Relaxed surfaces of Mn5Ge3 (P63/mcm)

Miller indices refer to the conventional cell with roughly a = 7.0 Å, c = 4.9 Å. A slab's termination, or an adsorbate's site, needn't be the most stable one. Unless it was free, the lattice is the bulk crystal's, which may come from another functional.

A (0001) slab (18 Ge and 30 Mn atoms, net moment 75.5 μB), relaxed in PBEsol:
48
Lattice="7.0137 0 0 -3.5068 6.074 0 0 0 28.9071" pbc="T T F"
Mn 3.507 2.025 7.269
Ge 1.334 2.429 8.225
Ge -2.071 3.704 8.225
Ge 0.736 6.015 8.225
Mn 1.711 0.032 8.614
Mn 6.131 1.466 8.614
Mn 2.679 4.577 8.614
Mn 0 4.049 9.482
Mn 3.507 2.025 9.605
Mn 0.861 1.495 10.774
Ge -1.388 2.415 10.831
Ge 2.109 3.664 10.831
Mn -2.642 4.581 10.774
Ge -0.721 6.069 10.831
Mn 1.782 6.072 10.774
Mn 3.507 2.025 12.032
Mn 0 4.049 11.992
Ge 4.26 0 13.239
Mn -0.862 1.496 13.234
Ge 1.377 2.385 13.239
Ge -2.13 3.689 13.239
Mn 2.642 4.579 13.234
Mn -1.78 6.073 13.234
Mn 0 4.049 14.44
Mn 3.507 2.025 14.468
Ge 2.754 0 15.668
Mn 5.287 0.001 15.673
Mn 0.864 1.495 15.673
Ge -1.377 2.385 15.668
Ge 2.129 3.689 15.668
Mn 4.369 4.578 15.673
Mn 3.507 2.025 16.915
Mn 0 4.049 16.875
Mn 1.725 0.002 18.133
Ge 4.228 0.005 18.076
Mn 6.149 1.493 18.133
Ge 1.398 2.41 18.076
Ge 4.895 3.659 18.076
Mn 2.646 4.579 18.133
Mn 0 4.049 19.302
Mn 3.507 2.025 19.425
Mn 0.828 1.497 20.294
Mn -2.624 4.608 20.294
Mn 1.796 6.042 20.294
Ge 2.77 0.059 20.682
Ge 5.578 2.37 20.682
Ge 2.173 3.645 20.682
Mn 0 4.049 21.638

A (0001) slab (18 Ge and 30 Mn atoms, net moment 74.9 μB), relaxed in PBEsol with the first 16 atoms held:
48
Lattice="7.0137 0 0 -3.5068 6.074 0 0 0 27.6882" pbc="T T F"
Ge 2.762 0 12.016
Mn 5.297 0 12.016
Mn 0.858 1.487 12.016
Ge -1.381 2.392 12.016
Ge 2.126 3.682 12.016
Mn -2.648 4.587 12.016
Mn 3.507 2.025 13.235
Mn 0 4.049 13.235
Mn 1.717 0 14.454
Ge 4.252 0 14.454
Mn -0.858 1.487 14.454
Ge 1.381 2.392 14.454
Ge -2.126 3.682 14.454
Mn 2.648 4.587 14.454
Mn 3.507 2.025 15.672
Mn 0 4.049 15.672
Ge 2.793 0 7.142
Ge -1.396 2.419 7.142
Ge 2.11 3.655 7.142
Mn 5.483 0 7.458
Mn 0.765 1.325 7.458
Mn -2.742 4.749 7.458
Mn 3.507 2.025 8.269
Mn 0 4.049 8.269
Mn 1.728 0 9.639
Ge 4.23 0 9.582
Mn -0.864 1.497 9.639
Ge 1.392 2.411 9.582
Ge -2.115 3.663 9.582
Mn 2.643 4.577 9.639
Mn 3.507 2.025 10.767
Mn 0 4.049 10.767
Ge 2.791 0 16.843
Ge -1.395 2.417 16.843
Ge 2.111 3.657 16.843
Mn 5.307 0 16.954
Mn 0.854 1.478 16.954
Mn -2.653 4.596 16.954
Mn 3.507 2.025 18.129
Mn 0 4.049 18.129
Mn 1.833 0 19.099
Mn -0.917 1.588 19.099
Mn 2.59 4.486 19.099
Ge 4.323 0 19.499
Ge 1.346 2.331 19.499
Ge -2.161 3.743 19.499
Mn 3.507 2.025 20.54
Mn 0 4.049 20.54

A (10-12) slab (30 Ge and 50 Mn atoms, net moment 122 μB), relaxed in PBEsol:
80
Lattice="7.0137 0 0 0 13.09 0 0 0 25.1117" pbc="T T F"
Ge 1.322 0.755 7.164
Ge 2.185 7.3 7.164
Mn 6.992 2.737 7.648
Mn 3.529 9.282 7.648
Ge 6.236 5.089 7.827
Ge 4.285 11.634 7.827
Mn 4.147 6.308 8.154
Mn 6.374 12.853 8.154
Mn 3.517 0.811 8.341
Mn 1.75 5.232 8.299
Mn 7.004 7.356 8.341
Mn 1.757 11.777 8.299
Ge 2.19 2.916 8.747
Ge 1.317 9.461 8.747
Mn 4.355 3.929 8.865
Mn 6.166 10.474 8.865
Ge 5.596 1.754 9.346
Ge 4.925 8.299 9.346
Mn 0.909 1.005 9.795
Mn 2.598 7.55 9.795
Mn 0.025 3.752 9.888
Mn 3.482 10.297 9.888
Mn 5.295 6.048 10.333
Ge 0.74 6.106 10.349
Mn 5.225 12.593 10.333
Ge 2.767 12.651 10.349
Mn 3.516 1.894 10.632
Mn 7.004 8.439 10.632
Mn 2.728 4.799 10.836
Mn 0.779 11.344 10.836
Ge 4.926 3.852 11.25
Ge 5.595 10.397 11.25
Ge 1.408 2.704 11.627
Ge 2.099 9.249 11.627
Mn 6.19 1.78 11.959
Mn 4.33 8.325 11.959
Mn 0.021 4.666 12.186
Mn 3.486 11.211 12.186
Mn 1.706 0.454 12.556
Ge 4.249 0.454 12.556
Mn 1.801 6.999 12.556
Ge 6.271 6.999 12.556
Mn 3.486 2.787 12.926
Mn 0.021 9.332 12.926
Mn 4.33 5.673 13.152
Mn 6.19 12.218 13.152
Ge 2.099 4.749 13.485
Ge 1.408 11.294 13.485
Ge 5.595 3.601 13.861
Ge 4.926 10.146 13.861
Mn 0.779 2.654 14.275
Mn 2.728 9.199 14.275
Mn 7.004 5.559 14.479
Mn 3.516 12.104 14.479
Ge 2.767 1.347 14.762
Mn 5.225 1.405 14.779
Ge 0.74 7.892 14.762
Mn 5.295 7.95 14.779
Mn 3.482 3.701 15.224
Mn 0.025 10.246 15.224
Mn 2.598 6.448 15.317
Mn 0.909 12.993 15.317
Ge 4.925 5.699 15.765
Ge 5.596 12.244 15.765
Mn 6.166 3.524 16.247
Mn 4.355 10.069 16.247
Ge 1.317 4.537 16.365
Ge 2.19 11.082 16.365
Mn 3.517 0.097 16.771
Mn 1.757 2.221 16.812
Mn 7.004 6.642 16.771
Mn 1.75 8.766 16.812
Mn 6.374 1.145 16.957
Mn 4.147 7.69 16.957
Ge 4.285 2.364 17.285
Ge 6.236 8.909 17.285
Mn 3.529 4.716 17.464
Mn 6.992 11.261 17.464
Ge 1.322 0.153 17.948
Ge 2.185 6.698 17.948

A (11-22) slab (36 Ge and 60 Mn atoms, net moment 155.5 μB), relaxed in PBEsol:
96
Lattice="8.5419 0 0 0 12.148 0 0 0 25.44" pbc="T T F"
Ge 0.207 0 7.17
Mn 4.529 1.506 7.424
Ge 8.154 3.714 7.412
Ge 8.154 8.434 7.412
Mn 4.529 10.642 7.424
Mn 1.364 2.096 7.7
Mn 5.717 4.032 7.71
Mn 5.717 8.116 7.71
Mn 1.364 10.052 7.7
Ge 3.27 3.708 7.75
Ge 3.27 8.44 7.75
Mn 7.942 6.074 7.965
Ge 2.726 0 8.098
Mn 7.237 1.498 8.34
Mn 7.237 10.65 8.34
Mn 3.382 6.074 8.453
Ge 5.769 6.074 9.105
Mn 1.442 4.525 9.182
Mn 1.442 7.623 9.182
Ge 5.361 2.398 9.569
Ge 5.361 9.75 9.569
Mn 5.045 0 9.688
Mn 2.863 2.014 9.658
Mn 7.151 4.08 9.733
Mn 7.151 8.068 9.733
Mn 2.863 10.134 9.658
Mn 0.737 0 9.765
Ge 0.43 2.396 9.962
Ge 0.43 9.752 9.962
Mn 4.286 4.505 10.255
Mn 4.286 7.643 10.255
Ge 8.533 6.074 10.355
Ge 2.951 0 11.091
Mn 7.157 1.464 11.272
Mn 7.157 10.684 11.272
Ge 2.417 3.66 11.485
Ge 2.417 8.488 11.485
Mn 2.287 6.074 11.608
Mn 4.226 2.018 11.714
Mn 8.534 4.042 11.738
Mn 6.39 6.074 11.73
Mn 8.534 8.106 11.738
Mn 4.226 10.131 11.714
Ge 6.088 3.683 11.927
Ge 6.088 8.465 11.927
Mn 1.415 1.473 12.243
Mn 1.415 10.675 12.243
Ge 5.519 0 12.3
Ge 0.143 6.074 13.14
Mn 4.247 4.601 13.196
Mn 4.247 7.547 13.196
Ge 8.117 2.391 13.513
Ge 8.117 9.757 13.513
Mn 7.815 0 13.71
Mn 5.67 2.032 13.702
Mn 1.436 4.056 13.726
Mn 1.436 8.092 13.726
Mn 5.67 10.116 13.702
Mn 3.375 0 13.832
Ge 3.246 2.414 13.955
Ge 3.246 9.734 13.955
Mn 7.048 4.61 14.168
Mn 7.048 7.538 14.168
Ge 2.711 6.074 14.349
Ge 5.671 0 15.085
Mn 1.377 1.569 15.185
Mn 1.377 10.579 15.185
Ge 5.232 3.678 15.478
Ge 5.232 8.47 15.478
Mn 7.053 1.994 15.707
Mn 4.925 6.074 15.675
Mn 7.053 10.154 15.707
Mn 2.799 4.06 15.782
Mn 0.618 6.074 15.752
Mn 2.799 8.088 15.782
Ge 0.302 3.676 15.871
Ge 0.302 8.472 15.871
Ge 8.436 0 16.335
Mn 4.221 1.549 16.258
Mn 4.221 10.599 16.258
Mn 2.281 0 16.987
Mn 6.967 4.576 17.1
Mn 6.967 7.572 17.1
Ge 2.937 6.074 17.342
Mn 6.262 0 17.475
Mn 8.488 2.042 17.73
Ge 2.393 2.366 17.69
Mn 4.298 3.978 17.74
Mn 4.298 8.17 17.74
Ge 2.393 9.782 17.69
Mn 8.488 10.106 17.73
Ge 6.051 2.36 18.028
Mn 1.134 4.568 18.016
Mn 1.134 7.58 18.016
Ge 6.051 9.788 18.028
Ge 5.455 6.074 18.27

A (10-10) slab (12 Ge and 20 Mn atoms, net moment 54.5 μB), relaxed in PBEsol with the first 12 atoms held:
32
Lattice="4.8757 0 0 0 7.0137 0 0 0 24.9411" pbc="T T F"
Ge 1.219 2.126 10.822
Ge 3.657 4.888 10.822
Mn 0 0 11.189
Mn 2.438 0 11.189
Mn 3.657 2.648 11.727
Mn 1.219 4.365 11.727
Ge 3.657 0.745 13.214
Mn 1.219 1.79 13.214
Mn 3.657 5.224 13.214
Ge 1.219 6.269 13.214
Mn 3.657 2.648 14.701
Mn 1.219 4.365 14.701
Ge 1.219 2.721 6.988
Ge 3.657 4.293 6.988
Mn 3.657 1.733 7.168
Mn 1.219 5.28 7.168
Mn 1.219 0.906 8.633
Mn 3.657 6.107 8.633
Mn 0 3.507 9.136
Mn 2.438 3.507 9.136
Ge 3.657 1.364 9.527
Ge 1.219 5.65 9.527
Mn 0 0 15.273
Mn 2.438 0 15.273
Ge 1.219 2.128 15.56
Ge 3.657 4.886 15.56
Mn 0 3.507 17.142
Mn 2.438 3.507 17.142
Ge 3.657 1.403 17.213
Ge 1.219 5.611 17.213
Mn 1.219 0.959 17.704
Mn 3.657 6.055 17.704
